Relaxed point defects in AgMg2GaS4 (I-42m)

Each is one defect in a periodic cell, named by the atoms that it adds and removes. Nearby atoms may have rearranged, and its site needn't be the most stable one. Unless it was free, the lattice is the bulk crystal's, which may come from another functional.

One Ag vacancy (Ag11Ga12Mg24S48, charge -1), relaxed in r2SCAN:
95
Lattice="-8.606 -8.606 -5.3747 -8.606 8.606 5.3747 -5.7373 5.7373 -10.7494" pbc="T T T"
S -15.866 -1.341 -14.869
Mg -14.359 -0.035 -13.505
S -13.024 -1.556 -12.1
S -15.641 1.542 -12.104
S -9.927 1.55 -12.083
Ag -11.48 -0.011 -10.767
Ga -14.345 2.854 -10.763
Ga -8.587 2.883 -10.779
S -21.419 4.21 -9.494
S -9.924 -1.561 -9.415
S -7.303 1.549 -9.416
S -13.034 1.551 -9.416
S -15.652 4.169 -9.422
S -9.92 4.169 -9.415
S -18.763 7.305 -9.424
S -13.03 7.292 -9.413
Mg -11.481 -2.875 -8.059
Mg -14.354 -0.001 -8.061
Mg -8.607 0.001 -8.063
Mg -17.219 2.863 -8.059
Mg -11.47 2.867 -8.068
Mg -5.71 2.901 -8.128
Mg -20.111 5.714 -8.13
Mg -14.347 5.733 -8.062
Mg -8.566 5.76 -8.127
Mg -17.219 8.608 -8.063
Mg -11.468 8.612 -8.056
S -10.174 -4.418 -6.707
S -12.789 -1.305 -6.706
S -7.044 -1.308 -6.706
S -15.903 1.312 -6.693
S -10.172 1.306 -6.698
S -18.537 4.432 -6.722
S -12.789 4.418 -6.703
S -7.051 4.417 -6.724
S -15.905 7.041 -6.704
S -10.149 7.033 -6.727
S -12.777 10.155 -6.703
Ag -14.347 -2.856 -5.362
Ag -8.604 -2.877 -5.38
Ga -11.485 0.001 -5.357
Ga -5.724 0.008 -5.376
Ag -14.346 2.87 -5.356
Ag -8.6 2.874 -5.388
Ga -17.225 5.724 -5.374
Ga -11.464 5.74 -5.387
Ga -5.732 5.733 -5.408
Ag -14.345 8.608 -5.378
Ag -8.599 8.598 -5.393
Ga -11.457 -5.751 -5.342
Ga -17.211 0.001 -5.342
Ga -11.489 11.486 -5.341
S -4.428 4.428 -4.056
S -7.042 7.042 -4.054
S -12.795 -4.415 -4.043
S -7.034 -4.419 -4.047
S -15.895 -1.312 -4.025
S -10.159 -1.312 -4.037
S -4.413 -1.288 -4.028
S -18.53 1.321 -4.032
S -12.795 1.306 -4.021
S -7.048 1.317 -4.045
S -15.919 4.418 -4.029
S -10.16 4.427 -4.044
S -12.778 7.045 -4.046
S -10.145 10.143 -4.045
Mg -11.48 -2.874 -2.681
Mg -5.728 -2.87 -2.697
Mg -8.602 0.005 -2.684
Mg -11.478 2.875 -2.681
Mg -5.731 2.874 -2.685
Mg -14.344 5.732 -2.692
Mg -8.604 5.745 -2.687
Mg -11.469 8.61 -2.683
Mg -14.376 0.023 -2.62
Mg -2.832 -0.019 -2.623
Mg -17.192 2.834 -2.624
S -13.026 -1.568 -1.327
S -7.292 -1.558 -1.332
S -15.684 1.529 -1.259
S -9.911 1.566 -1.324
S -4.185 1.571 -1.332
S -13.014 4.202 -1.331
S -7.295 4.186 -1.329
S -9.911 7.299 -1.322
S -13.04 9.928 -1.349
Ag -11.481 0 -0.004
Ag -5.723 -0.001 0
Ga -14.357 2.855 -0.036
Ga -8.606 2.883 0.019
Ag -11.469 5.746 0.021
Ag -11.47 11.468 -0.006
S -9.904 4.194 1.357
Mg -8.625 5.775 2.756
S -10.133 7.081 4.12
